Relaxed surfaces of Ba3Sb2O8 (R-3m)

Miller indices refer to the conventional cell with roughly a = 6.0 Å, c = 21.9 Å. A slab's termination, or an adsorbate's site, needn't be the most stable one. Unless it was free, the lattice is the bulk crystal's, which may come from another functional.

A (10-11) slab (18 Ba, 48 O and 12 Sb atoms), relaxed in r2SCAN with the first 28 atoms held:
78
Lattice="7.9641 0 0 -3.339 11.2227 0 0 0 31.1154" pbc="T T F"
Ba 2.313 2.329 13.005
Ba 4.625 7.941 13.005
Ba 6.416 3.92 14.028
Ba 0.764 9.532 14.028
O 4.652 1.365 14.166
O -1 6.976 14.166
O -0.027 1.673 14.364
O 1.115 4.443 14.364
O 2.286 7.284 14.364
O 3.428 10.055 14.364
O 4.138 4.859 14.632
O -1.514 10.47 14.632
Sb 2.457 5.552 15.077
Sb -3.194 11.163 15.077
Sb 4.481 1.436 16.038
Sb -1.171 7.047 16.038
O 2.8 2.128 16.484
O 5.112 7.74 16.484
O 5.823 2.544 16.751
O -1 5.315 16.751
O 0.171 8.156 16.751
O 1.313 10.926 16.751
O 7.937 0.011 16.949
O 2.286 5.622 16.949
Ba 0.522 3.067 17.087
Ba 2.834 8.679 17.087
Ba 4.625 4.658 18.11
Ba -1.026 10.27 18.11
Ba 4.616 11.184 8.453
O -0.991 10.318 8.988
Ba 4.073 1.689 9.124
O 4.568 4.667 9.065
Ba -1.613 7.021 9.089
O 6.669 2.063 9.233
O 4.1 8.485 9.188
O 1.568 2.248 9.299
O 0.959 7.713 9.374
O 2.223 10.679 9.354
O -0.052 5.011 9.452
Sb 2.356 8.848 9.849
Sb 0.056 3.213 9.902
Sb 4.393 4.682 10.921
Sb -1.134 10.287 10.866
O -2.86 10.967 11.2
O 4.639 2.901 11.536
O 5.723 5.85 11.601
O -1.055 8.558 11.591
O 3.489 0.189 11.653
O 2.766 5.141 11.718
O 2.358 8.839 11.747
O -0.055 3.112 11.788
Ba 0.577 6.332 11.919
Ba 6.207 0.713 12.017
Ba 6.382 0.663 19.098
Ba 0.709 6.267 19.197
O 1.342 9.486 19.328
O -1.072 3.76 19.369
O -1.48 7.458 19.397
O 1.136 1.187 19.462
O 2.341 4.041 19.524
O 3.527 6.749 19.515
O 4.612 9.697 19.579
O 4.146 1.632 19.915
Sb 2.42 2.312 20.25
Sb 4.857 7.917 20.195
Sb 1.23 9.386 21.213
Sb -1.07 3.751 21.267
O 0.327 4.885 21.741
O 1.339 7.587 21.663
O 7.028 1.919 21.762
O -0.282 10.351 21.816
O 5.15 4.114 21.928
O 2.581 10.536 21.883
Ba 2.899 5.577 22.026
Ba -2.787 10.91 21.992
O 2.278 2.281 22.127
O 4.682 7.932 22.051
Ba 4.635 1.415 22.663

A (10-11) slab (9 Ba, 24 O and 6 Sb atoms), relaxed in r2SCAN with the first 25 atoms held:
39
Lattice="6.0692 0 0 -3.0346 7.3633 0 0 0 33.898" pbc="T T F"
Ba 3.035 3.187 12.867
O 0 2.53 13.005
O -1.536 5.451 13.203
O 1.536 5.451 13.203
O 3.035 0.724 13.47
Sb 0 6.269 13.916
Sb 0 2.345 14.877
O 0 0.527 15.322
O 1.536 3.163 15.59
O 4.533 3.163 15.59
O 0 6.084 15.788
Ba 3.035 5.427 15.926
Ba 3.035 1.251 16.949
Ba 0 4.438 17.972
O 3.035 3.781 18.11
O -1.498 6.701 18.308
O 1.498 6.701 18.308
O 0 1.974 18.576
Sb 0 0.156 19.021
Sb 3.035 3.596 19.982
O 3.035 1.778 20.428
O -1.498 4.414 20.695
O 1.498 4.414 20.695
O 3.035 7.334 20.893
Ba 0 6.677 21.031
O 3.035 1.46 7.993
Sb 3.035 1.228 9.794
O 0 6.814 10.516
O 1.615 2.149 10.727
O 4.454 2.149 10.727
Ba 0 4.144 10.686
Ba 0 0.233 11.878
Ba 0 2.269 22.02
O 1.615 0.353 23.171
O 4.454 0.353 23.171
Ba 3.035 5.721 23.212
O 3.035 3.05 23.382
Sb 3.035 1.273 24.104
O 3.035 1.042 25.904

A (01-15) slab (12 Ba, 32 O and 8 Sb atoms), relaxed in r2SCAN with the first 20 atoms held:
52
Lattice="6.0692 0 0 3.0346 11.3088 0 0 0 28.4776" pbc="T T F"
O 3.035 3.205 12.036
Sb 6.069 8.062 12.48
Ba 6.069 3.613 12.57
Ba 3.035 5.885 12.583
Ba 3.035 10.403 12.577
Sb 3.035 1.435 12.674
O 6.069 6.292 13.117
O 1.498 1.144 13.719
O 4.571 1.144 13.719
O 6.069 9.246 13.93
O 3.035 7.489 14.548
O 1.498 4.282 14.758
O 4.571 4.282 14.758
O 3.035 10.442 15.361
Sb 3.035 3.99 15.804
Ba 6.069 1.813 15.907
Ba 6.069 6.332 15.901
Ba 6.069 10.85 15.894
Sb 3.035 8.673 15.998
O 3.035 2.221 16.441
O 6.069 4.077 8.198
O 1.652 1.096 8.4
O 4.417 1.096 8.4
O 6.069 7.383 8.625
Sb 6.069 0.835 9.223
Ba 3.035 3.186 9.175
Ba 6.069 10.235 9.176
Sb 6.069 5.596 9.272
Ba 3.035 7.66 9.448
O 3.035 10.242 9.49
O 1.582 5.416 10.313
O 4.488 5.416 10.313
O 6.069 1.636 10.927
O 3.035 0.117 11.342
O 4.513 8.353 11.464
O 7.625 8.353 11.464
O 4.591 8.381 17.013
O 7.548 8.381 17.013
O 3.035 5.309 17.136
O 6.069 3.79 17.551
O 1.582 0.01 18.164
O 4.488 0.01 18.164
O 6.069 6.492 18.988
Ba 6.069 9.074 19.029
Sb 3.035 11.139 19.206
Ba 3.035 2.24 19.302
Sb 6.069 4.591 19.255
Ba 3.035 6.499 19.301
O 3.035 9.351 19.853
O 1.652 4.33 20.077
O 4.417 4.33 20.077
O 6.069 1.349 20.279

A (0001) slab (6 Ba, 16 O and 4 Sb atoms), relaxed in r2SCAN with the first 10 atoms held:
26
Lattice="6.0692 0 0 -3.0346 5.2561 0 0 0 28.6569" pbc="T T F"
Sb 0 0 12.308
O 0 1.774 12.934
O -1.498 4.369 12.934
O 1.498 4.369 12.934
Ba 3.035 1.752 13.605
Ba 0 3.504 15.052
O 1.536 0.887 15.723
O 4.533 0.887 15.723
O 3.035 3.482 15.723
Sb 0 0 16.348
Ba 0 0 8.063
O -1.512 2.631 8.54
O 1.512 2.631 8.54
O 0 5.249 8.54
Sb 3.035 1.752 9.199
O 0 0 10.431
Ba 0 3.504 10.664
O 3.035 1.752 11.079
O 0 3.504 17.577
Ba 3.035 1.752 17.993
O 0 0 18.226
Sb 0 3.504 19.458
O 3.035 0.007 20.117
O 1.523 2.625 20.117
O 4.546 2.625 20.117
Ba 0 0 20.594

A (11-23) slab (12 Ba, 32 O and 8 Sb atoms), relaxed in r2SCAN with the first 26 atoms held:
52
Lattice="7.9641 0 0 2.3126 10.2547 0 0 0 28.7133" pbc="T T F"
Ba 1.548 5.039 11.846
O 3.312 10.052 12.108
O 6.849 4.753 12.398
Sb 3.483 8.195 12.352
O 7.991 9.883 12.433
O 3.826 4.525 12.836
Ba 3.339 1.043 12.96
O 5.164 7.816 13.083
O 1 2.457 13.487
O 2.141 7.588 13.522
Sb 5.507 4.146 13.568
O 5.678 2.289 13.812
Ba 7.442 7.302 14.074
Ba 7.2 0.172 14.639
O 8.964 5.185 14.901
Sb 1.171 3.328 15.146
O 5.678 5.017 15.226
O 6.849 10.141 15.191
O 3.826 9.913 15.63
Ba 3.339 6.431 15.753
O 2.852 2.949 15.877
O 7.793 2.721 16.316
O 8.964 7.845 16.281
Sb 5.507 9.534 16.361
O 5.678 7.677 16.605
Ba 5.13 2.435 16.868
O 2.878 1.469 8.225
Ba 3.823 9.806 9.18
O 3.842 4.437 9.344
Sb 3.324 2.655 9.595
O 9.169 9.822 9.725
O 6.051 8.916 10.084
Ba 5.542 6.079 10.417
O 1.678 2.648 10.591
O 3.351 7.351 10.68
Sb 7.824 8.991 10.749
O 4.62 1.908 10.766
O 8.011 7.144 11.137
Ba 7.199 1.785 11.381
Ba 7.443 5.689 17.332
O 6.631 0.33 17.577
O 2.058 5.566 17.948
O 3.327 0.123 18.033
Sb 9.131 8.738 17.965
O 5 4.826 18.122
Ba 1.136 1.396 18.296
O 2.94 8.813 18.629
O 7.786 7.907 18.988
Sb 3.354 4.819 19.119
O 2.836 3.037 19.37
Ba 5.168 7.923 19.533
O 3.8 6.005 20.488

A (01-18) slab (15 Ba, 40 O and 10 Sb atoms), relaxed in r2SCAN with the first 25 atoms held:
65
Lattice="6.0692 0 0 0 15.7355 0 0 0 28.4553" pbc="T T F"
O 3.035 7.512 12.179
Sb 3.035 5.648 12.428
O 1.536 12.672 12.678
O 4.533 12.672 12.678
Ba 0 7.798 12.787
O 3.035 1.963 12.916
O 0 0.115 13.15
Ba 3.035 10.016 13.279
O 1.498 5.142 13.388
O 4.571 5.142 13.388
Sb 0 12.166 13.638
O 0 10.301 13.887
Ba 3.035 14.434 14.228
O 0 2.83 14.568
Sb 0 0.966 14.817
O 1.498 7.99 15.067
O 4.571 7.99 15.067
Ba 3.035 3.116 15.176
O 0 13.017 15.305
O 3.035 11.169 15.539
Ba 0 5.334 15.668
O 1.536 0.46 15.777
O 4.533 0.46 15.777
Sb 3.035 7.484 16.027
O 3.035 5.619 16.276
O 1.665 6.304 8.126
O 4.404 6.304 8.126
Ba 3.035 4.03 8.492
O 0 9.324 8.525
Sb 0 5.912 8.887
O 0 4.027 8.984
Ba 3.035 8.151 9.375
O 0 12.404 9.728
Sb 0 10.508 9.953
O 1.465 1.529 10.294
O 4.605 1.529 10.294
Ba 3.035 12.43 10.592
O 0 6.503 10.68
O 3.035 4.639 10.847
Ba 0 15.017 10.824
O 1.588 10.109 10.923
O 4.482 10.109 10.923
Sb 3.035 1.145 11.233
O 3.035 14.971 11.369
Ba 0 3.484 11.646
Ba 0 9.648 16.809
O 3.035 13.896 17.087
Sb 3.035 11.986 17.223
O 1.588 3.023 17.532
O 4.482 3.023 17.532
O 3.035 8.493 17.608
Ba 0 13.85 17.632
O 0 6.629 17.776
Ba 3.035 0.701 17.863
O 1.465 11.602 18.161
O 4.605 11.602 18.161
Sb 0 2.623 18.503
O 0 0.728 18.727
Ba 3.035 4.981 19.08
O 0 9.105 19.472
Sb 0 7.22 19.569
O 0 3.807 19.931
Ba 3.035 9.102 19.963
O 1.665 6.827 20.329
O 4.404 6.827 20.329
